Relaxed crystal structures

MnGeO3 (Im-3), relaxed in r2SCAN:
{"group": "Im-3", "cell": {"a": 7.317}, "sites": [["Mn", "2a", 0, 0, 0], ["Mn", "6b", 0, 0.5, 0.5], ["Ge", "8c", 0.25, 0.25, 0.25], ["O", "24g", 0, 0.1971, 0.2912]]}
